Relaxed structures: R-3m Sb(0001) on Pm-3n Nb3Ge(111)

3 cells of Sb(0001) on 1 of Nb3Ge(111), with [10-10] along [10-1]; the film is strained by −3.2% and −3.2% in the plane and +4.4% along its normal. The learned potential PET-MAD placed the film on the substrate, for up to three pairs of terminations. DFT then relaxed up to 6 Å on each side of the interface, with the rest of the substrate held and the rest of the film rigid, and the same atoms of each slab alone.

The interface (Ge8Nb24Sb24), relaxed in r2SCAN+rVV10:
56
Lattice="7.26 0 0 -3.63 6.2873 0 0 0 40.32" pbc="T T F"
Ge 0.006 4.201 7.262
Nb 1.809 0.163 7.864
Nb 6.227 1.488 7.866
Nb 2.86 4.653 7.861
Ge 3.632 2.101 8.706
Nb 0.869 2.566 9.224
Nb -1.846 4.258 9.224
Nb 0.982 5.764 9.224
Ge 0.001 0.001 10.051
Nb 2.712 0.489 10.726
Nb 5.485 2.107 10.725
Nb 2.697 3.7 10.727
Ge 0 4.192 11.47
Nb 0.898 1.593 12.217
Nb -2.702 4.715 12.214
Nb 1.804 6.271 12.215
Ge 3.63 2.096 12.944
Nb -0.914 2.593 13.725
Nb 1.843 4.194 13.717
Nb -0.92 5.78 13.722
Ge 3.63 6.285 14.415
Nb 4.592 0.469 15.17
Nb 1.743 2.076 15.171
Nb 4.56 3.74 15.17
Ge 0.004 4.193 15.9
Nb -0.864 1.612 16.691
Nb 2.673 4.732 16.697
Nb -1.805 6.231 16.692
Ge 3.631 2.096 17.084
Nb 1.06 2.695 18.104
Nb -1.825 4.023 18.107
Nb 0.769 5.861 18.103
Sb 2.036 0.41 19.575
Sb 5.904 1.548 19.574
Sb 2.963 4.335 19.583
Sb 0.022 4.21 20.493
Sb 3.655 2.095 21.499
Sb 0.018 0.007 21.685
Sb 4.859 0.049 23.605
Sb 1.27 2.088 23.613
Sb 4.834 4.173 23.613
Sb 2.446 0.007 25.243
Sb -1.184 2.103 25.243
Sb 2.446 4.199 25.243
Sb 0.026 0.007 27.605
Sb 3.656 2.103 27.605
Sb 0.026 4.199 27.605
Sb 4.864 0.006 29.171
Sb 1.234 2.102 29.171
Sb -2.396 4.197 29.171
Sb 2.449 0.009 31.6
Sb -1.181 2.104 31.6
Sb 2.449 4.2 31.6
Sb 0.025 0.008 33.169
Sb 3.655 2.104 33.169
Sb 0.025 4.199 33.169

The strained slab of R-3m Sb(0001) alone (Sb24), relaxed in r2SCAN+rVV10:
24
Lattice="7.26 0 0 -3.63 6.2873 0 0 0 26.88" pbc="T T F"
Sb 2.442 0.008 6.701
Sb -1.188 2.104 6.699
Sb 2.441 4.199 6.699
Sb 0.024 0.008 8.268
Sb 3.654 2.104 8.269
Sb 0.024 4.2 8.269
Sb 4.863 0.009 10.693
Sb 1.234 2.104 10.693
Sb -2.397 4.202 10.693
Sb 2.443 0.008 12.255
Sb -1.187 2.104 12.255
Sb 2.443 4.199 12.255
Sb 0.023 0.008 14.617
Sb 3.653 2.104 14.617
Sb 0.023 4.199 14.617
Sb 4.861 0.007 16.183
Sb 1.231 2.102 16.183
Sb -2.399 4.198 16.183
Sb 2.445 0.009 18.612
Sb -1.185 2.105 18.612
Sb 2.445 4.201 18.612
Sb 0.022 0.009 20.181
Sb 3.652 2.104 20.181
Sb 0.022 4.2 20.181

The interface (Ge8Nb24Sb24), relaxed in r2SCAN+rVV10:
56
Lattice="7.26 0 0 -3.63 6.2873 0 0 0 40.32" pbc="T T F"
Nb 1.678 0.215 7.385
Nb 6.245 1.351 7.387
Nb 2.976 4.738 7.383
Ge 3.633 2.1 8.108
Nb 0.832 2.572 8.666
Nb -1.826 4.286 8.669
Nb 0.999 5.732 8.662
Ge 0.003 0.002 9.607
Nb 2.741 0.491 10.175
Nb 5.47 2.128 10.174
Nb 2.684 3.675 10.176
Ge 0 4.192 10.97
Nb 0.913 1.599 11.683
Nb -2.704 4.7 11.681
Nb 1.793 6.281 11.681
Ge 3.63 2.096 12.41
Nb -0.918 2.588 13.174
Nb 1.848 4.192 13.176
Nb -0.924 5.783 13.174
Ge 3.63 6.284 13.886
Nb 4.581 0.481 14.628
Nb 1.758 2.074 14.627
Nb 4.548 3.723 14.634
Ge 0.001 4.188 15.36
Nb -0.9 1.662 16.119
Nb 2.64 4.667 16.12
Nb -1.736 6.23 16.122
Ge 3.63 2.091 16.63
Nb 1.08 2.676 17.605
Nb -1.85 4.01 17.603
Nb 0.77 5.882 17.601
Ge 3.626 6.281 17.928
Sb 2.347 0.016 19.51
Sb 6.076 2.025 19.51
Sb 2.441 4.255 19.528
Sb 1.198 2.159 21.295
Sb -2.376 4.162 21.26
Sb 1.141 6.27 21.302
Sb 7.247 0.013 23.454
Sb 3.622 2.101 23.493
Sb -0.004 4.199 23.48
Sb 2.412 0.01 25.116
Sb 6.042 2.106 25.116
Sb 2.412 4.202 25.116
Sb 4.832 0.01 27.478
Sb 1.202 2.106 27.478
Sb 4.832 4.202 27.478
Sb 7.249 0.009 29.044
Sb 3.619 2.105 29.044
Sb -0.011 4.201 29.044
Sb 2.414 0.012 31.473
Sb -1.216 2.107 31.473
Sb 2.414 4.203 31.473
Sb 4.832 0.009 33.042
Sb 1.202 2.105 33.042
Sb 4.832 4.201 33.042
